Relaxed point defects in Ti5Hf2Al13 (P4/mmm)

Each is one defect in a periodic cell, named by the atoms that it adds and removes. Nearby atoms may have rearranged, and its site needn't be the most stable one. Unless it was free, the lattice is the bulk crystal's, which may come from another functional.

One interstitial H atom (Al26HHf4Ti10, net moment 1.8 μB), relaxed in r2SCAN with the lattice free:
41
Lattice="-3.9857 -3.9857 0 -7.9715 0 0 19.9287 0 -20.5184" pbc="T T T"
H 7.975 -3.985 -20.325
Al 9.968 -1.992 -18.475
Al 13.953 -1.992 -18.475
Hf 7.975 -3.985 -18.173
Hf 11.96 -3.985 -18.185
Al 5.981 -3.985 -16.194
Al 9.969 -3.985 -16.194
Al 7.975 -1.991 -16.194
Al 11.96 -1.994 -16.194
Ti 3.989 -3.985 -14.228
Ti 7.975 -3.985 -14.233
Al 5.982 -1.992 -14.201
Al 9.968 -1.992 -14.201
Al 1.996 -3.985 -12.243
Al 5.982 -3.985 -12.243
Al 3.989 -1.992 -12.243
Al 7.975 -1.993 -12.243
Ti 0.003 -3.985 -10.268
Ti 3.989 -3.985 -10.266
Al 1.996 -1.992 -10.267
Al 5.982 -1.992 -10.267
Al -1.99 -3.985 -8.29
Al 1.996 -3.985 -8.29
Al 0.003 -1.992 -8.29
Al 3.989 -1.993 -8.29
Ti -3.983 -3.985 -6.302
Ti 0.003 -3.985 -6.305
Al -1.99 -1.992 -6.332
Al 1.996 -1.992 -6.332
Al -5.976 -3.985 -4.339
Al -1.989 -3.985 -4.339
Al -3.983 -1.992 -4.339
Al 0.003 -1.993 -4.339
Hf -7.968 -3.985 -2.35
Hf -3.983 -3.985 -2.361
Al -5.975 -1.992 -2.057
Al -1.99 -1.992 -2.057
Ti -9.935 -3.985 -0.009
Ti -6.002 -3.985 -0.009
Ti -7.968 -2.019 -0.009
Ti -3.983 -1.966 -0.009
